Crystal record: Ag2CuF4 (Cmce)

Ag2CuF4 was derived from Ag2PdF4 (Cmce; itself a constructed crystal) by replacing Pd by Cu.

The geometry is from PBEsol (VASP, 520 eV cutoff) under symmetry constraints. Single-point runs followed with G0W0@r2SCAN (VASP) and the hybrid PBEsol0 (VASP). Values from r2SCAN (VASP) follow a separate relaxation.

Computing times, on virtual CPUs of a shared Intel Xeon server
Method | k-points | One run
PBEsol (VASP) | 4×4×4 | not given
r2SCAN (VASP) | 4×4×4 | not given
PBEsol0 (VASP) | 2×2×2 | not given
HSE06 (Quantum ESPRESSO) | 2×2×2 | 12 min on 16 CPUs
G0W0@r2SCAN (VASP) | 2×2×2 | not given
evGW0@r2SCAN (VASP) | 2×2×2 | not given
PBEsol+DMFT (w2dynamics) | 6×6×6 | not given
One run is the wall time to compute the 14-atom cell from scratch, at fixed geometry with those k-points, plus any analysis of its bands, orbitals and charges, which differs between methods. DMFT's k-points and times are for primitive cells, which can have fewer atoms, and one run covers its bands and all the iterations of its loop.

The G0W0@r2SCAN gap is rough, as its basis and k-mesh aren't fully converged. PBEsol0 is a global hybrid on PBEsol. Bulk Ag2CuF4 was computed with parallel spins. At its relaxed geometry under PBEsol, one antiparallel start ends within 15 meV per magnetic atom, so the true order is left open.

Orthorhombic, Cmce (No. 64), with a = 9.005 Å, b = 7.874 Å, c = 5.960 Å
F 8d (0.210, 0, 0), 8f (0, 0.305, 0.317)
Cu 4a (0, 0, 0)
Ag 8e (1/4, 0.243, 1/4)

Cu has 4 F at 1.89 Å; Ag has 6 F at 2.34 to 2.54 Å.

Method | Band gap (eV) | Formation energy (eV/atom) | Spin moment per atom (μB) | Volume per atom (Å³)
PBEsol | 0.47 | −1.109 | 0.14 | 15.09
G0W0@r2SCAN | 2.96 | n/a | n/a | n/a
r2SCAN | 1.16 | −1.407 | 0.14 | 15.42
PBEsol0 | 3.25 | n/a | 0.14 | n/a

In PBEsol the valence edge is mainly Ag d and F p; the conduction edge is mainly Cu d and F p. The self-consistent evGW0@r2SCAN in the program VASP gives a band gap of 3.31 eV. The machine-learned potential MACE-MPA-0 has no result, as it relaxes the parent to another structure. Dynamical mean-field theory (PBEsol+DMFT in w2dynamics; U = 9.4 eV and J = 0.98 eV on Cu d; a static U of 12 eV on F p) describes the paramagnet at 600 K. Such results depend on U and J, and a gap is typically 0.6 eV off. The paramagnet is an insulator, whose states are 0% Cu d just below the gap and 1% just above. It has a gap of about 1.9 eV and unscreened d moments of up to 0.9 μB.